Relaxed crystal structures

In2Te5 (C2/c), relaxed in HSE06+D3:
{"group": "C2/c", "cell": {"a": 16.093, "b": 4.313, "c": 39.391, "beta": 99.82}, "sites": [["In", "8f", 0.0044, 0.049, 0.445], ["In", "8f", 0.1392, 0.4495, 0.6123], ["In", "8f", 0.2038, 0.3978, 0.7807], ["Te", "4e", 0, 0.121, 0.25], ["Te", "8f", 0.0398, 0.0481, 0.128], ["Te", "8f", 0.055, 0.4555, 0.8038], ["Te", "8f", 0.0949, 0.453, 0.539], ["Te", "8f", 0.1711, 0.0052, 0.4727], ["Te", "8f", 0.1826, 0.4018, 0.7072], ["Te", "8f", 0.1831, 0.4319, 0.9201], ["Te", "8f", 0.1911, 0.0047, 0.3667]]}

Ga2Se5 (C2/c), relaxed in HSE06+D3:
{"group": "C2/c", "cell": {"a": 14.569, "b": 3.815, "c": 36.375, "beta": 99.66}, "sites": [["Ga", "8f", 0.0061, 0.0668, 0.4433], ["Ga", "8f", 0.1321, 0.4336, 0.6111], ["Ga", "8f", 0.2041, 0.3502, 0.7785], ["Se", "4e", 0, 0.2147, 0.25], ["Se", "8f", 0.039, 0.065, 0.1254], ["Se", "8f", 0.0624, 0.4027, 0.8002], ["Se", "8f", 0.0872, 0.435, 0.5424], ["Se", "8f", 0.1649, 0.0227, 0.468], ["Se", "8f", 0.1897, 0.3535, 0.7094], ["Se", "8f", 0.187, 0.3692, 0.9188], ["Se", "8f", 0.2065, 0.0224, 0.3689]]}

Ga2Te5 (C2/m), relaxed in HSE06+D3:
{"group": "C2/m", "cell": {"a": 15.596, "b": 4.111, "c": 19.666, "beta": 100.03}, "sites": [["Ga", "4i", 0.0071, 0, 0.3873], ["Ga", "4i", 0.294, 0, 0.9441], ["Ga", "4i", 0.374, 0, 0.2796], ["Te", "2a", 0, 0, 0], ["Te", "4i", 0.0315, 0, 0.7507], ["Te", "4i", 0.1682, 0, 0.4418], ["Te", "4i", 0.2108, 0, 0.2326], ["Te", "4i", 0.3097, 0, 0.6625], ["Te", "4i", 0.3151, 0, 0.0818], ["Te", "4i", 0.4127, 0, 0.4174], ["Te", "4i", 0.4347, 0, 0.894]]}

In2S5 (C2/c), relaxed in HSE06+D3:
{"group": "C2/c", "cell": {"a": 14.598, "b": 3.951, "c": 33.956, "beta": 99.81}, "sites": [["In", "8f", 0.0294, 0.2081, 0.4504], ["In", "8f", 0.1172, 0.2959, 0.6205], ["In", "8f", 0.2018, 0.1714, 0.7869], ["S", "4e", 0, 0.3946, 0.25], ["S", "8f", 0.0196, 0.1997, 0.1264], ["S", "8f", 0.0476, 0.3024, 0.7982], ["S", "8f", 0.0704, 0.299, 0.5415], ["S", "8f", 0.1928, 0.0569, 0.4634], ["S", "8f", 0.1913, 0.1755, 0.7082], ["S", "8f", 0.2009, 0.2392, 0.9149], ["S", "8f", 0.2167, 0.0762, 0.3677]]}

In2Se5 (C2/c), relaxed in HSE06+D3:
{"group": "C2/c", "cell": {"a": 15.165, "b": 4.033, "c": 36.253, "beta": 98.59}, "sites": [["In", "8f", 0.0098, 0.1145, 0.4456], ["In", "8f", 0.1349, 0.3867, 0.616], ["In", "8f", 0.201, 0.279, 0.7837], ["Se", "4e", 0, 0.2496, 0.25], ["Se", "8f", 0.0343, 0.1088, 0.1282], ["Se", "8f", 0.0489, 0.3934, 0.8008], ["Se", "8f", 0.091, 0.3916, 0.541], ["Se", "8f", 0.1732, 0.0154, 0.4691], ["Se", "8f", 0.1879, 0.2844, 0.7079], ["Se", "8f", 0.1875, 0.3474, 0.919], ["Se", "8f", 0.1985, 0.0149, 0.3679]]}

Ga2S5 (C2/c), relaxed in HSE06+D3:
{"group": "C2/c", "cell": {"a": 13.962, "b": 3.69, "c": 34.257, "beta": 98.7}, "sites": [["Ga", "8f", 0.0086, 0.1047, 0.443], ["Ga", "8f", 0.1303, 0.3962, 0.6125], ["Ga", "8f", 0.2013, 0.2778, 0.7793], ["S", "4e", 0, 0.3317, 0.25], ["S", "8f", 0.04, 0.1017, 0.1256], ["S", "8f", 0.0569, 0.3474, 0.7974], ["S", "8f", 0.0821, 0.399, 0.5434], ["S", "8f", 0.1659, 0.0384, 0.4642], ["S", "8f", 0.1971, 0.2813, 0.7097], ["S", "8f", 0.1888, 0.2866, 0.9174], ["S", "8f", 0.2105, 0.0378, 0.37]]}

Ga2Se5 (C2/c), relaxed in r2SCAN:
{"group": "C2/c", "cell": {"a": 15.238, "b": 3.877, "c": 38.603, "beta": 99.84}, "sites": [["Ga", "8f", 0.0066, 0.0693, 0.4416], ["Ga", "8f", 0.1295, 0.4312, 0.6089], ["Ga", "8f", 0.2036, 0.3321, 0.7759], ["Se", "4e", 0, 0.2573, 0.25], ["Se", "8f", 0.0415, 0.0677, 0.1231], ["Se", "8f", 0.0675, 0.3639, 0.7968], ["Se", "8f", 0.0814, 0.4322, 0.544], ["Se", "8f", 0.1605, 0.0424, 0.4637], ["Se", "8f", 0.1953, 0.3345, 0.7109], ["Se", "8f", 0.1884, 0.3431, 0.9176], ["Se", "8f", 0.2154, 0.0425, 0.371]]}
